Relaxed structures: P6/mmm YB2(11-20) on P4/mmm Ba2Nb5O9(001)

3 cells of YB2(11-20) on 4 of Ba2Nb5O9(001), with [1-100] along [110]; the film is strained by +3.3% and +1.8% in the plane and −0.7% along its normal. The learned potential PET-MAD placed the film on the substrate, for up to three pairs of terminations. DFT then relaxed up to 6 Å on each side of the interface, with the rest of the substrate held and the rest of the film rigid, and the same atoms of each slab alone.

The interface (42 B, 8 Ba, 20 Nb, 36 O and 21 Y atoms), relaxed in r2SCAN+rVV10:
127
Lattice="4.1681 4.1681 0 -8.3361 8.3361 0 0 0 35.84" pbc="T T F"
O 2.078 2.077 6.646
O -2.09 6.245 6.646
O 2.078 6.245 6.646
O -2.09 10.414 6.646
Ba -4.161 4.166 6.778
Ba 0.007 4.166 6.778
Ba -8.329 8.334 6.778
Ba -4.161 8.334 6.778
O -0.001 2.082 8.607
O -2.082 4.165 8.607
O 2.086 4.164 8.607
O -4.169 6.25 8.607
Nb -2.084 6.25 8.624
O -0.001 6.25 8.607
Nb 2.084 6.25 8.624
O -6.25 8.332 8.607
O -2.082 8.332 8.607
Nb -6.252 10.418 8.624
O -4.169 10.418 8.607
Nb -2.084 10.418 8.624
O 2.082 2.081 10.598
O -2.086 6.249 10.598
O 2.082 6.249 10.598
O -2.086 10.417 10.598
Ba -4.167 4.167 10.747
Ba 0.001 4.167 10.747
Ba -8.335 8.335 10.747
Ba -4.167 8.335 10.747
O -0.005 2.091 12.614
O -2.076 4.162 12.614
O -4.16 6.246 12.563
O -6.257 8.342 12.562
O -2.075 8.328 12.639
O -4.174 10.428 12.639
O 2.077 4.176 12.695
O 0.009 6.244 12.696
Nb -2.092 10.411 12.743
Nb 2.079 2.106 12.764
Nb -2.061 6.246 12.765
Nb 2.079 6.247 12.793
Nb 0.002 2.087 14.741
Nb -2.08 4.168 14.742
O 4.162 4.167 14.739
Nb -4.161 6.25 14.661
Nb -6.253 8.342 14.66
O -4.164 8.339 14.686
O 0.001 8.329 14.741
O 0.008 4.175 14.797
Nb -2.079 8.331 14.775
Nb -4.172 10.423 14.774
Nb 2.085 4.165 14.866
Nb -0.002 6.252 14.867
Nb -6.175 6.33 16.699
O -4.212 6.274 16.707
O -6.231 8.293 16.706
O 0.054 2.05 16.803
O -2.116 4.219 16.805
Nb -2.241 6.244 16.846
Nb -6.258 10.263 16.843
Nb -1.963 2.201 16.922
O 2.141 4.152 16.931
O -0.014 6.306 16.932
O -2.157 8.371 16.876
O -4.132 10.346 16.876
Y -3.35 9.141 18.844
Y 2.498 3.931 19.111
Y -0.226 6.651 19.113
B -1.648 2.508 19.375
B -3.096 6.456 19.378
B -6.036 9.392 19.381
B -4.341 5.351 19.547
B -7.139 8.147 19.545
B -0.474 3.68 19.582
B -1.044 8.668 20.743
B -3.823 11.445 20.743
B 0.391 4.546 20.776
Y -5.189 7.301 20.809
B -2.39 7.291 20.802
B -5.2 10.101 20.802
Y 0.367 1.752 20.887
Y -2.402 4.522 20.888
B 1.762 5.917 20.851
Y -3.099 9.392 22.395
B -1.743 2.412 22.489
B -0.329 3.825 22.481
Y 2.459 3.824 22.451
B -4.489 5.234 22.467
B -3.082 6.639 22.468
Y -0.331 6.614 22.452
B -7.257 8.002 22.468
B -5.852 9.408 22.468
Y 0.372 1.748 24.078
Y -2.407 4.527 24.078
B 0.36 4.513 24.078
B 1.774 5.93 24.077
Y -5.186 7.305 24.078
B -2.419 7.292 24.078
B -1.004 8.708 24.077
B -5.198 10.071 24.078
B -3.783 11.487 24.077
B -1.72 2.433 25.684
B -0.312 3.842 25.684
Y 2.458 3.833 25.743
B -4.499 5.212 25.684
B -3.091 6.621 25.684
Y -0.321 6.612 25.743
B -7.278 7.99 25.684
B -5.87 9.4 25.684
Y -3.099 9.39 25.743
Y 0.374 1.748 27.324
Y -2.405 4.526 27.324
Y -5.184 7.305 27.324
B 0.394 4.547 27.4
B 1.74 5.893 27.404
B -2.384 7.326 27.4
B -1.038 8.672 27.404
B -5.163 10.104 27.4
B -3.817 11.45 27.404
B -1.605 2.548 28.733
B -0.426 3.727 28.731
B -4.384 5.327 28.733
B -3.205 6.506 28.731
B -7.163 8.106 28.733
B -5.983 9.284 28.731
Y 2.459 3.833 29.128
Y -0.32 6.611 29.128
Y -3.098 9.39 29.128

The strained slab of P6/mmm YB2(11-20) alone (42 B and 21 Y atoms), relaxed in r2SCAN+rVV10:
63
Lattice="4.1681 4.1681 0 -8.3361 8.3361 0 0 0 24" pbc="T T F"
Y 2.523 3.898 7.007
Y -0.254 6.676 7.007
Y -3.033 9.454 7.007
B -1.528 2.623 7.387
B -0.369 3.782 7.387
B -4.307 5.402 7.387
B -3.148 6.561 7.387
B -7.086 8.18 7.387
B -5.927 9.339 7.387
B 0.46 4.612 8.694
B 1.809 5.961 8.694
B -2.318 7.391 8.694
B -0.969 8.74 8.694
B -5.097 10.169 8.693
B -3.748 11.518 8.694
Y 0.44 1.813 8.783
Y -2.338 4.592 8.783
Y -5.117 7.37 8.783
B -1.654 2.498 10.405
B -0.245 3.907 10.405
Y 2.524 3.897 10.358
B -4.432 5.277 10.405
B -3.023 6.686 10.405
Y -0.255 6.676 10.358
B -7.211 8.056 10.405
B -5.802 9.465 10.405
Y -3.033 9.454 10.358
Y 0.44 1.813 12
Y -2.339 4.592 12
B 0.428 4.578 12
B 1.842 5.995 11.999
Y -5.118 7.37 12
B -2.351 7.357 12
B -0.936 8.773 11.999
B -5.13 10.136 12
B -3.715 11.552 11.999
B -1.653 2.498 13.606
B -0.244 3.907 13.606
B -4.431 5.276 13.606
B -3.023 6.686 13.606
B -7.21 8.055 13.606
B -5.802 9.465 13.606
Y 2.526 3.898 13.664
Y -0.253 6.676 13.664
Y -3.032 9.455 13.664
Y 0.442 1.813 15.246
Y -2.337 4.591 15.246
Y -5.116 7.37 15.246
B 0.462 4.612 15.322
B 1.808 5.958 15.325
B -2.316 7.391 15.322
B -0.97 8.737 15.325
B -5.095 10.169 15.322
B -3.749 11.515 15.325
B -1.537 2.613 16.654
B -0.358 3.792 16.653
B -4.316 5.392 16.654
B -3.137 6.571 16.653
B -7.095 8.171 16.654
B -5.915 9.349 16.653
Y 2.527 3.897 17.049
Y -0.252 6.676 17.049
Y -3.03 9.455 17.049

The interface (42 B, 8 Ba, 20 Nb, 36 O and 21 Y atoms), relaxed in r2SCAN+rVV10:
127
Lattice="4.1681 4.1681 0 -8.3361 8.3361 0 0 0 36" pbc="T T F"
O 0.001 2.089 6.541
O -2.086 4.17 6.539
O 2.082 4.17 6.539
O -4.167 6.257 6.541
O 0.001 6.257 6.541
O -6.254 8.338 6.539
O -2.086 8.338 6.539
O -4.167 10.425 6.541
Nb -2.078 2.091 6.656
Nb 2.091 2.091 6.656
Nb -6.245 6.259 6.656
Nb -2.078 6.259 6.656
Nb 0.001 2.083 8.595
Nb -2.081 4.161 8.596
Nb 2.087 4.161 8.596
Nb -4.167 6.251 8.595
Nb 0.001 6.251 8.595
Nb -6.249 8.329 8.596
Nb -2.081 8.329 8.596
Nb -4.167 10.419 8.595
O -4.166 4.167 8.702
O 0.002 4.167 8.702
O -8.334 8.335 8.702
O -4.166 8.335 8.702
Nb -2.082 2.085 10.654
Nb 2.086 2.085 10.654
Nb -6.25 6.253 10.654
Nb -2.082 6.253 10.654
O 0 2.084 10.766
O -2.084 4.168 10.766
O 2.084 4.168 10.766
O -4.168 6.252 10.766
O 0 6.252 10.766
O -6.252 8.336 10.766
O -2.084 8.336 10.766
O -4.168 10.42 10.766
Ba 0.001 0.002 12.644
Ba -4.166 4.17 12.639
Ba 0 4.171 12.678
O -2.084 6.255 12.739
Ba -4.166 8.337 12.677
O -2.072 2.074 12.815
O 2.085 2.087 12.78
O -6.262 6.264 12.815
O -2.095 4.162 14.713
O -4.176 6.245 14.721
Nb -2.082 6.257 14.75
O 0.008 6.269 14.719
O -2.071 8.347 14.726
Nb -2.104 2.11 14.77
O -0.024 2.087 14.803
Nb 2.085 2.089 14.789
O 2.086 4.196 14.805
Nb -6.23 6.236 14.769
O -6.252 8.315 14.8
O -4.144 10.425 14.803
O 2.083 2.082 16.647
Ba -4.167 4.178 16.639
O -2.084 6.236 16.591
Ba -8.331 8.339 16.606
O -2.219 2.225 16.827
O -6.123 6.13 16.83
Ba 0.05 4.124 16.917
Ba -4.217 8.391 16.919
Y -2.434 2.442 19.207
Y -5.921 5.929 19.206
B -2.658 5.717 19.462
B -1.537 6.838 19.462
Y -0.013 0.022 19.747
B 0.096 2.875 19.861
B 1.302 4.081 19.86
B -5.493 8.464 19.86
B -4.287 9.671 19.86
B -3.603 4.763 20.296
B -0.584 7.783 20.297
Y -0.782 4.96 21.145
Y -3.411 7.589 21.148
B -0.696 2.122 21.292
Y 2.072 2.105 21.311
B 2.056 4.874 21.292
B -6.249 7.672 21.291
B -3.495 10.426 21.291
Y -2.85 2.86 22.766
Y -5.51 5.52 22.767
Y -0.012 0.022 22.924
B -0.046 2.809 22.913
B 1.368 4.224 22.913
B -5.561 8.324 22.913
B -4.146 9.738 22.913
B -2.696 5.674 23.126
B -1.496 6.874 23.127
B -0.694 2.119 24.524
Y 2.071 2.106 24.525
B -3.473 4.898 24.524
Y -0.707 4.884 24.525
B 2.059 4.871 24.525
B -0.719 7.649 24.525
B -6.251 7.677 24.524
Y -3.486 7.663 24.525
B -3.498 10.428 24.525
B -0.021 2.791 26.131
B 1.387 4.2 26.131
B -2.799 5.569 26.131
B -1.391 6.979 26.131
B -5.578 8.348 26.131
B -4.17 9.757 26.131
Y -0.01 0.022 26.19
Y -2.789 2.801 26.19
Y -5.568 5.58 26.19
Y 2.074 2.105 27.771
Y -0.705 4.884 27.771
B 2.094 4.905 27.847
Y -3.484 7.663 27.771
B -0.685 7.683 27.847
B -3.463 10.462 27.847
B -0.728 2.083 27.851
B -3.507 4.862 27.851
B -6.285 7.64 27.851
B 0.095 2.906 29.18
B 1.274 4.085 29.178
B -2.684 5.685 29.18
B -1.505 6.863 29.178
B -5.463 8.463 29.18
B -4.284 9.642 29.178
Y -0.009 0.022 29.575
Y -2.788 2.801 29.575
Y -5.567 5.58 29.575
